Relaxed structures: Pm-3m MgAg(100) on P21/c La2SiO5(100)

5 cells of MgAg(100) on 1 of La2SiO5(100), with [02-1] along [001]; the film is strained by +2.1% and −4.6% in the plane and +2.4% along its normal. The learned potential PET-MAD placed the film on the substrate, for up to three pairs of terminations. DFT then relaxed up to 6 Å on each side of the interface, with the rest of the substrate held and the rest of the film rigid, and the same atoms of each slab alone.

The strained slab of Pm-3m MgAg(100) alone (20 Ag and 20 Mg atoms), relaxed in r2SCAN+rVV10:
40
Lattice="7.0117 0 0 0 7.5015 0 0 0 25.6" pbc="T T F"
Mg 1.784 0.349 7.101
Mg 4.589 1.851 7.104
Mg 0.38 3.351 7.103
Mg 3.185 4.85 7.104
Mg 5.989 6.351 7.102
Ag 6.693 1.099 8.642
Ag 2.484 2.598 8.641
Ag 5.289 4.102 8.644
Ag 1.081 5.602 8.643
Ag 3.886 7.101 8.643
Mg 1.783 0.349 10.306
Mg 4.588 1.85 10.305
Mg 0.381 3.35 10.306
Mg 3.185 4.85 10.306
Mg 5.99 6.351 10.306
Ag 6.691 1.099 11.952
Ag 2.484 2.6 11.952
Ag 5.289 4.1 11.952
Ag 1.082 5.6 11.952
Ag 3.887 7.101 11.952
Mg 1.783 0.349 13.634
Mg 4.588 1.85 13.634
Mg 0.381 3.35 13.634
Mg 3.186 4.85 13.634
Mg 5.99 6.351 13.634
Ag 6.689 1.102 15.291
Ag 2.482 2.602 15.291
Ag 5.287 4.103 15.291
Ag 1.08 5.603 15.291
Ag 3.885 7.103 15.291
Mg 1.78 0.349 16.99
Mg 4.585 1.849 16.99
Mg 0.378 3.349 16.99
Mg 3.183 4.85 16.99
Mg 5.987 6.35 16.99
Ag 6.688 1.102 18.592
Ag 2.481 2.602 18.592
Ag 5.286 4.102 18.592
Ag 1.079 5.603 18.592
Ag 3.883 7.103 18.592

The interface (20 Ag, 24 La, 20 Mg, 60 O and 12 Si atoms), relaxed in r2SCAN+rVV10:
136
Lattice="7.0117 0 0 0 7.5015 0 0 0 51.84" pbc="T T F"
O 6.694 1.685 6.844
O 3.188 2.057 6.834
O 5.381 4.184 6.793
La 3.077 4.416 6.812
La 6.583 6.833 6.811
O 1.875 7.061 6.791
Si 2.995 0.573 7.423
Si 6.502 3.172 7.428
O 0.812 4.177 7.46
O 4.316 7.069 7.46
O 2.751 0.82 9.066
O 6.256 2.931 9.071
O 3.131 4.634 9.063
O 6.638 6.611 9.063
La 0.793 4.695 9.947
La 4.298 6.557 9.945
La 0.518 1.007 10.189
La 4.025 2.742 10.193
O 5.261 0.927 11.074
O 1.755 2.817 11.076
O 5.526 4.762 11.144
O 2.02 6.491 11.143
O 0.614 0.531 12.656
O 4.12 3.22 12.656
Si 5.333 4.335 12.707
Si 1.827 6.917 12.707
O 3.093 0.281 13.285
O 6.598 3.47 13.285
La 5.428 1.155 13.503
La 1.922 2.596 13.503
O 1.589 5.646 13.662
O 5.095 5.607 13.662
O 0.286 1.856 15.293
O 3.792 1.895 15.293
La 6.964 4.905 15.452
La 3.458 6.347 15.452
O 2.288 4.032 15.67
O 5.793 7.221 15.67
Si 0.047 0.585 16.248
Si 3.553 3.166 16.248
O 4.766 4.281 16.299
O 1.26 6.971 16.299
O 6.862 0.994 17.825
O 3.356 2.757 17.825
O 0.116 4.699 17.88
O 3.622 6.553 17.88
La 4.862 4.686 18.773
La 1.357 6.566 18.773
La 4.567 0.935 18.976
La 1.062 2.816 18.976
O 2.303 0.948 19.869
O 5.808 2.802 19.869
O 2.568 4.744 19.924
O 6.074 6.508 19.924
O 4.664 0.531 21.45
O 1.158 3.22 21.45
Si 2.371 4.335 21.501
Si 5.877 6.917 21.501
O 0.131 0.281 22.079
O 3.637 3.47 22.079
La 2.466 1.155 22.296
La 5.972 2.596 22.296
O 2.132 5.607 22.456
O 5.638 5.646 22.456
O 0.83 1.895 24.087
O 4.335 1.856 24.087
La 4.002 4.905 24.246
La 0.496 6.347 24.246
O 6.337 4.032 24.464
O 2.831 7.221 24.464
Si 4.097 0.585 25.042
Si 0.591 3.166 25.042
O 1.804 4.281 25.093
O 5.31 6.971 25.093
O 3.909 1.001 26.616
O 0.395 2.753 26.614
O 4.178 4.685 26.677
O 0.652 6.56 26.669
La 1.89 4.72 27.552
La 5.397 6.531 27.564
La 1.624 0.922 27.79
La 5.135 2.823 27.809
O 6.354 0.925 28.634
O 2.809 2.827 28.649
O 6.673 4.662 28.739
O 3.116 6.582 28.692
O 1.641 0.427 30.33
O 5.143 3.31 30.29
Si 2.956 6.908 30.322
Si 6.424 4.365 30.361
O 4.11 0.471 30.78
La 6.395 0.821 30.96
La 2.892 2.909 30.953
O 0.566 3.362 30.972
O 2.847 5.461 31.041
O 6.231 5.816 31.052
Ag 3.113 5.258 33.331
Ag 0.223 3.234 33.446
Ag 6.013 6.047 33.373
Ag 1.891 0.426 33.57
Ag 4.551 1.78 33.682
Mg 6.707 1 35.105
Mg 2.415 2.7 35.082
Mg 5.201 4.079 35.114
Mg 1.063 5.567 35.132
Mg 3.948 7.041 35.205
Ag 1.777 0.341 36.798
Ag 4.56 1.832 36.771
Ag 0.343 3.305 36.782
Ag 3.164 4.818 36.834
Ag 6.002 6.298 36.832
Mg 6.675 1.068 38.426
Mg 2.468 2.568 38.426
Mg 5.272 4.069 38.426
Mg 1.065 5.569 38.426
Mg 3.87 7.069 38.426
Ag 1.766 0.318 40.109
Ag 4.571 1.818 40.109
Ag 0.364 3.318 40.109
Ag 3.169 4.819 40.109
Ag 5.974 6.319 40.109
Mg 6.674 1.068 41.751
Mg 2.467 2.568 41.751
Mg 5.272 4.069 41.751
Mg 1.065 5.569 41.751
Mg 3.869 7.069 41.751
Ag 1.765 0.319 43.449
Ag 4.57 1.819 43.449
Ag 0.363 3.32 43.449
Ag 3.167 4.82 43.449
Ag 5.972 6.32 43.449
Mg 6.672 1.069 45.038
Mg 2.465 2.57 45.038
Mg 5.27 4.07 45.038
Mg 1.063 5.57 45.038
Mg 3.867 7.071 45.038

The strained slab of Pm-3m MgAg(100) alone (20 Ag and 20 Mg atoms), relaxed in r2SCAN+rVV10:
40
Lattice="7.0117 0 0 0 7.5015 0 0 0 25.6" pbc="T T F"
Ag 1.781 0.322 7.074
Ag 4.586 1.823 7.074
Ag 0.379 3.323 7.074
Ag 3.184 4.823 7.074
Ag 5.989 6.323 7.074
Mg 6.69 1.071 8.678
Mg 2.483 2.572 8.678
Mg 5.288 4.072 8.678
Mg 1.081 5.572 8.678
Mg 3.885 7.073 8.678
Ag 1.782 0.321 10.347
Ag 4.587 1.822 10.347
Ag 0.38 3.322 10.347
Ag 3.184 4.822 10.347
Ag 5.989 6.323 10.347
Mg 6.691 1.071 11.973
Mg 2.484 2.571 11.973
Mg 5.288 4.072 11.973
Mg 1.081 5.572 11.973
Mg 3.886 7.072 11.973
Ag 1.782 0.321 13.655
Ag 4.587 1.821 13.655
Ag 0.38 3.321 13.655
Ag 3.185 4.822 13.655
Ag 5.99 6.322 13.655
Mg 6.69 1.071 15.297
Mg 2.483 2.571 15.297
Mg 5.288 4.072 15.297
Mg 1.081 5.572 15.297
Mg 3.885 7.072 15.297
Ag 1.781 0.322 16.995
Ag 4.586 1.822 16.995
Ag 0.379 3.323 16.995
Ag 3.183 4.823 16.995
Ag 5.988 6.323 16.995
Mg 6.688 1.072 18.585
Mg 2.481 2.573 18.585
Mg 5.286 4.073 18.585
Mg 1.079 5.573 18.585
Mg 3.884 7.074 18.585
